Relaxed structures from a DFT study of one Nb atom on free-standing pristine monolayer InSe

They can include metastable forms and reference structures, such as a clean host or a free molecule. Learned potentials proposed many of the starting structures, and made any amorphous part.

A slab (In32NbSe32, net moment 3 μB), relaxed in r2SCAN+rVV10:
65
Lattice="16.0297 0 0 -8.0149 13.8821 0 0 0 19" pbc="T T F"
Se -3.925 11.515 5.802
Se 3.922 11.515 5.802
Se 2.022 1.202 5.86
Se 14.005 1.202 5.86
Se -2.004 8.073 5.946
Se 2.002 8.073 5.946
Se -0.002 11.544 5.906
Se 8.013 11.592 5.871
Se 6.022 1.19 5.977
Se 10.004 1.19 5.977
Se -0.002 4.626 5.954
Se 4.043 4.662 6.027
Se 8.013 4.681 6.014
Se 11.984 4.662 6.027
Se 6.078 8.175 6.109
Se 9.948 8.175 6.109
In -5.932 12.716 7.03
In 5.929 12.716 7.03
In -0.001 2.286 7.164
In 3.984 2.314 7.216
In 12.043 2.313 7.216
In -1.995 5.785 7.249
In 1.992 5.785 7.249
In -0.002 9.24 7.21
In -3.979 9.278 7.232
In 3.976 9.278 7.232
In -2.005 12.708 7.161
In 2.002 12.708 7.161
In 8.013 2.364 7.266
In 6.033 5.843 7.327
In 9.994 5.843 7.327
In 8.013 9.433 7.49
In -5.85 12.419 9.793
In 5.847 12.419 9.793
In -1.958 12.713 9.944
In 1.955 12.713 9.944
In -0.001 2.306 9.954
In 4.007 2.254 10.016
In 12.019 2.254 10.016
In -1.998 5.753 10.032
In 1.995 5.753 10.032
In -3.965 9.236 10.026
In -0.002 9.221 10.003
In 3.962 9.236 10.026
In 8.013 2.385 10.054
In 6.044 5.891 10.112
In 9.982 5.891 10.112
In 8.013 9.983 10.331
Se 1.877 0.975 11.287
Se 14.149 0.975 11.287
Se 6.019 1.13 11.277
Se 10.008 1.13 11.277
Se -0.002 4.564 11.301
Se 4.004 4.584 11.29
Se 12.022 4.584 11.289
Se -1.985 8.057 11.311
Se 1.982 8.057 11.311
Se 6.055 8.268 11.289
Se 9.972 8.268 11.289
Se -0.002 11.548 11.258
Se -3.889 11.563 11.283
Se 3.886 11.563 11.283
Se 8.013 4.668 11.389
Nb 8.013 12.845 11.495
Se 8.013 11.308 13.198

A slab (In32NbSe32, net moment 1 μB), relaxed in r2SCAN+rVV10:
65
Lattice="16.0297 0 0 -8.0149 13.8821 0 0 0 19" pbc="T T F"
Se 1.949 1.389 6.302
Se -3.938 11.558 6.3
Se 10.009 1.132 6.41
Se 12.038 4.699 6.414
Se 6.025 1.17 6.468
Se 8.004 4.636 6.462
Se 3.965 4.702 6.474
Se 9.986 8.141 6.5
Se 7.86 11.589 6.518
Se -2.036 8.149 6.576
Se 1.972 8.122 6.567
Se 5.971 8.132 6.558
Se -0.005 11.594 6.568
Se 14.018 1.123 6.699
Se -0.073 4.604 6.662
Se 4.061 11.608 6.743
In -5.99 12.849 7.228
In 8.064 2.311 7.727
In 3.998 2.357 7.666
In 10.031 5.781 7.714
In 11.916 2.4 7.786
In 1.96 5.794 7.828
In 6.003 5.779 7.755
In -4.062 9.34 7.762
In -0.02 9.284 7.846
In 7.995 9.28 7.79
In -2.057 12.75 7.752
In 1.981 12.798 7.836
In -2.082 5.821 7.853
In 3.968 9.241 7.891
In 0.01 2.278 8.005
In 6.03 12.788 8.085
In -6.28 13.119 9.936
In 4.144 2.338 10.457
In 8.213 2.307 10.519
In 5.981 5.71 10.529
In 10.044 5.717 10.498
In 12.369 2.389 10.552
In 1.927 5.738 10.61
In -2.107 5.932 10.645
In 8.002 9.059 10.571
In -0.039 9.311 10.624
In -4.17 9.383 10.568
In -2.126 12.808 10.565
In 1.969 12.787 10.618
In 3.935 9.189 10.669
In -0.711 2.332 10.802
In 6.049 12.545 10.952
Se -4.416 11.832 11.745
Se 6.13 1.222 11.788
Se 10.261 1.23 11.816
Se 2.09 1.463 11.827
Se 3.986 4.591 11.823
Se 8.027 4.608 11.79
Se 10.031 8.001 11.836
Se -0.119 11.656 11.848
Se -0.132 4.714 11.899
Se 11.984 4.671 11.891
Se 5.96 7.97 11.857
Se 1.905 8.059 11.914
Se -2.137 8.298 11.864
Se 3.84 11.5 11.968
Se 7.802 11.025 12.262
Nb -6.704 13.047 12.58
Se 15.098 0.383 12.7

A slab (In32NbSe32, net moment 3 μB), relaxed in r2SCAN+rVV10:
65
Lattice="16.0297 0 0 -8.0149 13.8821 0 0 0 19" pbc="T T F"
Se 2.059 1.132 6.071
Se 6.027 1.137 6.123
Se 9.999 1.137 6.123
Se 13.968 1.132 6.071
Se 4.022 4.636 6.094
Se 8.014 4.619 6.135
Se 12.006 4.635 6.095
Se -0.001 4.679 6.073
Se -2.011 8.107 6.132
Se 2.008 8.108 6.131
Se 6.011 8.1 6.132
Se 10.016 8.1 6.133
Se -3.994 11.56 6.126
Se -0.002 11.558 6.134
Se 3.99 11.56 6.125
Se 8.013 11.561 6.097
In -0.001 2.303 7.16
In 4.035 2.325 7.384
In 8.013 2.305 7.411
In 11.992 2.324 7.384
In -2.028 5.783 7.369
In 2.026 5.784 7.369
In 6.012 5.785 7.401
In 10.015 5.785 7.401
In -4.016 9.258 7.413
In -0.001 9.251 7.407
In 4.013 9.258 7.412
In 8.013 9.264 7.401
In -6.013 12.708 7.383
In -2 12.716 7.41
In 1.996 12.716 7.411
In 6.009 12.707 7.383
In -0.003 2.304 9.929
In 4.038 2.299 10.187
In 8.014 2.3 10.201
In 11.989 2.296 10.186
In -2.109 5.779 10.165
In 2.106 5.781 10.165
In 6.026 5.785 10.193
In 10.001 5.785 10.194
In -0.002 9.23 10.192
In -4.018 9.257 10.202
In 4.015 9.258 10.201
In 8.013 9.256 10.192
In -6.013 12.731 10.188
In -2.003 12.714 10.199
In 1.999 12.714 10.2
In 6.006 12.731 10.187
Se -0.001 4.642 11.408
Se 6.02 1.139 11.489
Se 10.007 1.139 11.489
Se 1.923 1.237 11.483
Se 14.104 1.236 11.483
Se 4.039 4.606 11.489
Se 8.014 4.617 11.474
Se 11.988 4.603 11.489
Se -2.013 8.069 11.465
Se 2.01 8.07 11.465
Se 6.014 8.097 11.474
Se 10.012 8.097 11.473
Se -0.003 11.541 11.472
Se -4.016 11.571 11.478
Se 4.011 11.57 11.479
Se 8.012 11.576 11.464
Nb 0.004 2.504 12.929

A slab (In32NbSe32, net moment 3 μB), relaxed in r2SCAN+rVV10:
65
Lattice="16.0297 0 0 -8.0149 13.8821 0 0 0 19" pbc="T T F"
Se 13.873 1.179 6.51
Se 7.957 11.428 6.511
Se 2.067 1.195 6.659
Se 9.944 1.147 6.918
Se 7.987 4.613 6.939
Se 11.998 4.644 6.936
Se 5.965 8.04 6.918
Se 10.019 8.072 6.937
Se 5.968 1.151 7.025
Se 3.98 4.595 7.024
Se -2.016 8.093 6.978
Se 1.957 8.07 6.967
Se -0.049 11.545 6.968
Se -0.027 4.484 7.119
Se -4.146 11.619 7.118
Se 4.076 11.61 7.093
In 6.314 12.902 7.992
In -0.087 1.931 8.087
In 12.057 2.25 8.063
In 7.975 9.319 8.064
In -6.386 12.844 8.088
In 3.875 2.239 8.24
In 7.989 2.319 8.245
In -2.026 5.759 8.229
In 6.001 5.761 8.245
In 9.986 5.767 8.218
In 3.994 9.229 8.193
In -4.042 9.251 8.229
In 1.974 12.729 8.194
In 1.97 5.753 8.258
In -0.021 9.244 8.259
In -2.05 12.714 8.258
Nb 0.132 0.077 10.365
In 12.097 2.28 10.871
In 8.022 9.339 10.872
In 5.778 12.591 10.884
In 8.034 2.342 11.027
In -2.043 5.838 11.007
In 6.044 5.788 11.027
In 10.003 5.776 11.002
In 2.061 5.872 11.039
In -3.981 9.197 11.007
In 3.999 9.176 10.968
In -1.901 12.733 11.039
In 1.931 12.759 10.97
In 3.944 2.279 11.062
In 0.173 2.694 11.098
In 0.007 9.26 11.055
In -5.596 12.687 11.1
Se 14.134 1.115 12.127
Se 8.033 11.685 12.128
Se 10.088 1.183 12.235
Se 12.025 4.571 12.227
Se 6.067 8.147 12.234
Se 9.97 8.129 12.226
Se 3.927 11.523 12.235
Se 6.025 1.17 12.296
Se 4.025 4.635 12.297
Se 8.029 4.637 12.333
Se -2 8.101 12.348
Se 0.005 4.852 12.406
Se 2.023 8.14 12.362
Se -3.811 11.462 12.409
Se 0.045 11.567 12.362
Se 2.001 1.157 12.49

A slab (In32NbSe32, net moment 3 μB), relaxed in r2SCAN+rVV10:
65
Lattice="16.0297 0 0 -8.0149 13.8821 0 0 0 19" pbc="T T F"
Se 2.4 1.268 6.165
Se 10.095 8.04 6.549
Se 3.684 11.377 6.451
Se 4.095 4.686 6.635
Se 1.918 7.968 6.622
Se 6.013 8.153 6.582
Se -0.036 11.523 6.629
Se 6.162 1.182 6.669
Se 8.081 4.647 6.656
Se -1.989 7.983 6.665
Se -3.941 11.555 6.686
Se 0.022 4.41 6.836
Se 12.071 4.461 6.816
Se 8.08 11.705 6.786
Se 10.174 1.161 6.869
Se 14.049 0.864 7.073
In -5.847 13.027 7.7
In 8.107 9.254 7.783
In 0.395 2.015 7.852
In 4.107 2.344 7.853
In 6.087 5.85 7.903
In 3.912 9.128 7.871
In -3.989 9.197 7.9
In -0.027 9.207 7.926
In -1.948 12.752 7.936
In 8.11 2.36 7.986
In -1.986 5.694 8.029
In 2.043 5.696 7.954
In 10.08 5.779 7.951
In 5.504 12.193 8.01
In 1.907 12.673 7.979
In 12.158 2.236 8.303
Nb 7.597 13.49 9.124
In 8.017 9.242 10.537
In 3.966 2.376 10.69
In 1.984 5.734 10.72
In 6.029 5.864 10.689
In 10.003 5.878 10.744
In -4.023 9.244 10.677
In -0.023 9.258 10.715
In 3.984 9.313 10.674
In -1.972 12.784 10.706
In -5.885 13.083 10.678
In 8.012 2.395 10.754
In -2.016 5.76 10.801
In 1.923 12.73 10.783
In -0.176 1.821 11.048
In 12.047 2.408 11.116
In 5.616 13.28 11.099
Se 7.931 11.77 11.333
Se -4.056 11.622 11.84
Se -0.008 4.429 11.853
Se 6.025 8.208 11.922
Se 5.991 1.216 11.956
Se 4.053 4.684 11.968
Se 8.002 4.717 12.016
Se -2.02 8.123 12.005
Se 1.993 8.087 11.951
Se 9.966 8.217 11.986
Se -0.067 11.551 12.037
Se 9.915 1.153 12.081
Se 3.886 11.555 12.096
Se 11.953 4.814 12.158
Se 2.196 1.26 12.287
Se 13.763 1.406 12.835

A slab (In32NbSe32, net moment 3 μB), relaxed in r2SCAN+rVV10:
65
Lattice="16.0297 0 0 -8.0149 13.8821 0 0 0 19" pbc="T T F"
Se 13.841 1.292 6.044
Se 0.086 5.544 6.647
Se -2.074 8.385 7.049
Se 8.059 4.631 7.133
Se 4.067 4.656 7.078
Se 2.126 8.389 7.149
Se 1.976 1.026 7.244
Se 6.026 1.194 7.21
Se 12.106 4.534 7.185
Se -4.013 11.625 7.204
Se 0.035 11.678 7.235
Se 10.15 1.133 7.295
Se 6.024 8.201 7.309
Se 9.975 8.195 7.276
Se 4.107 11.661 7.383
Se 7.951 11.87 7.465
In -0.216 3.289 7.619
Nb 15.372 0.695 7.766
In 2.159 6.038 8.283
In -2.07 6.082 8.253
In 12.441 2.054 8.383
In 8.092 2.329 8.45
In 3.983 2.367 8.436
In 6.067 5.791 8.429
In 10.075 5.766 8.404
In -0.001 9.336 8.426
In -4.027 9.356 8.516
In -2.009 12.768 8.494
In 4.049 9.377 8.642
In 7.99 9.358 8.622
In 2.033 12.73 8.602
In -5.874 12.695 8.702
In 5.784 12.721 9.112
In -0.22 1.603 10.601
In -1.989 5.723 11.007
In 1.975 5.668 11.03
In 12.11 2.144 11.22
In 3.931 2.243 11.217
In 8.011 2.269 11.232
In 6.008 5.722 11.221
In 10.021 5.711 11.185
In -0.03 9.189 11.217
In -3.98 9.196 11.301
In -2.032 12.676 11.283
In 3.936 9.189 11.423
In 8.023 9.229 11.413
In 2.008 12.62 11.4
In -5.979 12.607 11.479
Se -0.038 4.183 11.781
In 5.865 12.442 11.832
Se 12.089 4.553 12.335
Se 1.857 1.154 12.384
Se 3.943 4.594 12.42
Se 5.975 1.139 12.495
Se 10.022 1.129 12.518
Se 8.021 4.585 12.502
Se -1.975 7.937 12.469
Se 1.889 7.888 12.475
Se 10.058 7.985 12.538
Se 14.056 1.065 12.624
Se 5.995 7.997 12.577
Se -0.062 11.474 12.559
Se -3.934 11.464 12.669
Se 8.098 11.432 12.846
Se 3.757 11.346 12.956

A slab (In32NbSe32, net moment 1 μB), relaxed in r2SCAN+rVV10:
65
Lattice="16.0297 0 0 -8.0149 13.8821 0 0 0 19" pbc="T T F"
Se 6.152 1.141 6.623
Se 4.063 4.755 6.626
Se 1.844 1.066 6.711
Se 13.953 1.144 6.825
Se 10.011 1.154 6.831
Se -0.003 4.646 6.832
Se 12.028 4.633 6.822
Se -2.01 8.095 6.812
Se 6.004 8.093 6.831
Se 10.025 8.101 6.821
Se 7.966 11.513 6.824
Se -3.994 11.557 6.831
Se 3.987 11.558 6.824
Se 8.026 4.635 6.866
Se 1.991 8.064 6.872
Se -0.036 11.575 6.87
In 4.164 2.401 7.824
In -0.084 2.323 8.037
In -6.047 12.65 8.036
In 8.005 2.297 8.099
In 11.983 2.328 8.111
In 2.077 5.702 8.101
In -2.01 5.799 8.107
In 5.991 5.784 8.1
In 10.04 5.797 8.109
In -3.999 9.243 8.107
In -0.016 9.246 8.112
In 3.996 9.247 8.108
In 8.007 9.214 8.111
In 1.991 12.72 8.108
In 5.985 12.711 8.108
In -2.039 12.831 8.099
Nb 2.296 1.323 9.5
In 8.004 2.297 10.9
In 11.983 2.329 10.889
In 2.077 5.704 10.901
In -2.01 5.799 10.893
In 5.991 5.785 10.901
In 10.04 5.798 10.891
In -3.999 9.243 10.893
In -0.017 9.248 10.888
In 3.996 9.248 10.892
In 8.007 9.215 10.889
In 1.99 12.721 10.892
In 5.985 12.712 10.892
In -2.04 12.832 10.899
In -0.083 2.323 10.963
In -6.047 12.65 10.963
In 4.16 2.407 11.177
Se 8.026 4.635 12.134
Se 1.99 8.066 12.129
Se -0.037 11.576 12.129
Se 13.954 1.144 12.176
Se 10.01 1.154 12.169
Se -0.003 4.646 12.17
Se 12.028 4.633 12.178
Se -2.01 8.095 12.187
Se 6.004 8.094 12.169
Se 10.025 8.102 12.178
Se 7.966 11.513 12.175
Se -3.994 11.558 12.167
Se 3.987 11.559 12.176
Se 1.844 1.066 12.289
Se 6.149 1.143 12.374
Se 4.063 4.758 12.378

A slab (In32NbSe32, net moment 3 μB), relaxed in r2SCAN+rVV10:
65
Lattice="16.0297 0 0 -8.0149 13.8821 0 0 0 19" pbc="T T F"
Se 6.079 1.09 6.318
Se 3.911 11.533 6.347
Se 3.994 4.74 6.364
Se 10.035 1.161 6.545
Se 14.039 1.214 6.455
Se 8.012 4.618 6.468
Se 1.966 8.08 6.516
Se 6.041 8.158 6.503
Se -0.049 11.541 6.503
Se 2.032 1.132 6.638
Se 0.027 4.538 6.649
Se 12.037 4.597 6.585
Se -2.021 8.053 6.555
Se 10.013 8.093 6.585
Se 8.078 11.613 6.559
Se -4.09 11.555 6.676
In 4.178 2.402 7.629
In 5.905 12.722 7.567
In 7.956 2.291 7.73
In 5.996 5.8 7.708
In 3.98 9.272 7.726
In 1.978 12.69 7.744
In 12.058 2.267 7.818
In 9.993 5.744 7.796
In 2.039 5.772 7.823
In -0.021 9.242 7.804
In 8.017 9.307 7.811
In -2.016 12.765 7.768
In -1.973 5.747 7.851
In -3.996 9.207 7.872
In -0.027 2.209 7.977
In -6.036 12.78 7.988
In 6.072 12.884 10.32
In 3.851 2.54 10.377
In 7.807 2.299 10.519
In 6.015 5.811 10.493
In 4.015 9.331 10.512
In 1.986 12.716 10.534
In 11.904 2.281 10.631
In 0.998 2.413 10.6
In -1.939 5.686 10.63
In 10.005 5.714 10.568
In 2.047 5.886 10.624
In -3.981 9.162 10.649
In 8.003 9.206 10.612
In -0.035 9.273 10.59
In -2.059 12.773 10.555
In -6.062 12.608 10.832
Se 4.103 11.665 11.728
Se 9.83 1.148 11.799
Se 5.726 1.221 11.773
Se 7.963 4.601 11.807
Se 5.966 8.101 11.812
Se -0.038 11.612 11.825
Se 0.109 4.585 11.887
Se 12.012 4.6 11.872
Se 4.071 4.732 11.855
Se -1.962 8.023 11.906
Se 10.006 8.005 11.862
Se 2.027 8.219 11.853
Se -3.943 11.494 11.917
Se 13.679 1.308 12.395
Se 8.236 11.164 12.427
Nb 7.397 13.531 12.621
Se 1.616 0.685 12.681

A slab (In32NbSe32, net moment 3 μB), relaxed in r2SCAN+rVV10:
65
Lattice="16.0297 0 0 -8.0149 13.8821 0 0 0 19" pbc="T T F"
Se 3.686 11.471 6.045
Se 13.947 1.305 6.154
Se -0.058 4.753 6.33
Se 9.92 1.2 6.423
Se 1.887 8.1 6.442
Se 7.947 11.651 6.387
Se 3.972 4.614 6.505
Se 7.978 4.662 6.499
Se 11.939 4.727 6.463
Se 5.989 8.125 6.489
Se -2.135 8.212 6.531
Se -0.245 11.582 6.524
Se 1.927 1.039 6.616
Se 5.947 1.124 6.58
Se 9.982 8.204 6.672
Se -4.415 11.767 7.237
In 5.686 12.75 7.173
In -0.087 2.41 7.519
In 12.001 2.342 7.586
In 3.915 9.321 7.601
In 1.906 12.703 7.577
In -2.045 5.847 7.699
In 1.943 5.793 7.716
In 3.907 2.291 7.783
In 7.956 2.35 7.779
In 5.967 5.812 7.77
In 9.951 5.832 7.816
In -0.076 9.27 7.784
In 7.909 9.427 7.79
In -4.056 9.304 8
In -2.119 12.768 7.976
In -6.74 12.907 8.407
In 5.887 12.543 9.893
In 0.042 2.45 10.296
In 12.096 2.247 10.377
In 4.023 9.286 10.399
In 2.125 12.705 10.358
In -1.928 5.721 10.484
In 2.035 5.763 10.505
In 4.037 2.271 10.564
In 8.044 2.365 10.571
In 6.058 5.846 10.551
In 10.028 5.848 10.597
In 0.066 9.22 10.576
In 7.997 9.746 10.626
In -1.709 12.741 10.722
In -3.782 9.05 10.752
Nb 8.281 12.972 11.239
In -5.285 12.043 11.385
Se 14.253 0.961 11.538
Se 4.131 11.615 11.619
Se 10.11 1.123 11.688
Se 12.082 4.548 11.724
Se 6.05 8.226 11.708
Se 1.873 1.202 11.757
Se 0.044 4.597 11.795
Se 4.042 4.627 11.791
Se 2.113 8.08 11.763
Se 9.979 8.221 11.822
Se 6.061 1.203 11.926
Se 8.037 4.67 11.868
Se 0.31 11.534 11.856
Se -1.789 7.896 11.955
Se -3.173 11.189 12.354
Se 8.025 11.339 12.955

A slab (In32NbSe32, net moment 3 μB), relaxed in r2SCAN+rVV10:
65
Lattice="16.0297 0 0 -8.0149 13.8821 0 0 0 19" pbc="T T F"
Se 8.1 11.217 6.165
Se 2.19 1.274 6.715
Se 10.149 7.945 6.842
Se 5.957 8.012 6.919
Se 3.936 11.471 6.903
Se 6.085 1.169 7.033
Se 12.101 4.524 7.013
Se 4.05 4.582 7.044
Se 8.088 4.572 6.984
Se -1.988 8.075 6.995
Se 1.957 8.052 6.965
Se -0.013 11.567 7.049
Se 10.125 1.115 7.079
Se -4.18 11.662 7.144
Se 0.024 4.564 7.157
Se 14.165 0.987 7.666
In 8.111 9.228 7.883
In 6.294 12.106 7.901
In -6.522 12.818 7.951
In 6.082 5.742 8.246
In 3.974 9.186 8.218
In -4.033 9.259 8.199
In 4.043 2.249 8.311
In 0.375 2.252 8.323
In 8.095 2.289 8.312
In 10.095 5.725 8.257
In -2.019 5.779 8.323
In 2.072 5.785 8.295
In -0.007 9.236 8.286
In -2.055 12.735 8.281
In 2.045 12.678 8.327
In 12.017 2.323 8.461
Nb 7.47 13.714 9.875
In 8.019 9.408 10.697
In 6.102 5.843 11.015
In 10.049 5.838 11.049
In 3.917 9.199 11.023
In -4.074 9.316 10.972
In 5.299 12.553 10.989
In -2.06 12.804 11.047
In 8.115 2.347 11.098
In 4.087 2.386 11.148
In -2.043 5.83 11.099
In 2.058 5.821 11.065
In -0.051 9.256 11.075
In 1.846 12.706 11.129
In 12.075 2.394 11.215
In -6.07 13.217 11.15
In 0.347 2.31 11.299
Se 7.774 11.732 11.923
Se 6.095 8.229 12.132
Se 14.185 1.146 12.213
Se 9.903 8.222 12.184
Se -4.183 11.697 12.167
Se 0.024 4.695 12.315
Se 4.107 4.746 12.332
Se 8.068 4.676 12.344
Se -2.093 8.169 12.335
Se 10.073 1.131 12.417
Se 6.109 1.203 12.365
Se 1.95 8.091 12.371
Se -0.155 11.559 12.38
Se 12.014 4.722 12.451
Se 3.682 11.386 12.549
Se 2.299 1.447 12.835

A slab (In32NbSe32, net moment 3 μB), relaxed in r2SCAN+rVV10:
65
Lattice="16.0297 0 0 -8.0149 13.8821 0 0 0 19" pbc="T T F"
Se 8.117 11.169 6.162
Se 6.097 1.118 6.548
Se 0 4.999 6.453
Se 3.959 4.595 6.581
Se 6.003 7.993 6.635
Se -1.985 8.151 6.627
Se 2.071 8.235 6.62
Se 8.03 4.559 6.655
Se 10.069 7.953 6.667
Se -3.965 11.517 6.686
Se 0.105 11.612 6.664
Se 1.915 1.029 6.782
Se 10.186 1.196 6.816
Se 4.203 11.656 6.833
Se 12.094 4.488 6.868
Se 14.289 1.28 7.076
In -6.193 12.43 7.7
In 4.05 2.23 7.781
In 8.047 2.261 7.949
In 5.99 5.684 7.902
In 2.064 5.927 7.869
In -4.005 9.191 7.934
In 8.037 9.154 7.852
In 0.026 9.3 7.925
In 6.464 12.526 7.851
In -1.946 12.737 7.9
In 0.208 3.014 8.011
In 10.025 5.677 7.984
In -2.01 5.894 7.977
In 4.1 9.263 7.952
In 2.089 12.753 8.029
In 12.156 2.234 8.304
Nb 0.124 0.553 9.125
In 4.016 2.316 10.536
In 7.925 2.279 10.742
In 5.95 5.727 10.687
In 1.941 5.773 10.672
In -4.043 9.196 10.704
In -0.016 9.271 10.714
In 4.04 9.296 10.718
In 7.94 9.258 10.69
In -6.26 12.434 10.679
In -2.003 12.743 10.677
In 9.946 5.745 10.752
In -2.05 5.85 10.781
In 2.017 12.747 10.8
In 11.951 2.245 11.118
In -0.678 2.376 11.099
In 6.345 13.123 11.051
Se 1.787 1.123 11.335
Se -4.078 11.581 11.839
Se 3.918 4.558 11.921
Se 2.007 8.111 11.949
Se 4.173 11.672 11.855
Se 5.881 1.143 11.985
Se 7.93 4.593 12.014
Se 5.983 8.028 11.966
Se 9.957 8.085 11.955
Se -2.023 8.163 12.036
Se -0.031 11.568 12.004
Se -0.051 4.738 12.094
Se 11.973 4.719 12.082
Se 9.82 1.122 12.158
Se 8.019 11.348 12.289
Se 13.678 1.261 12.838
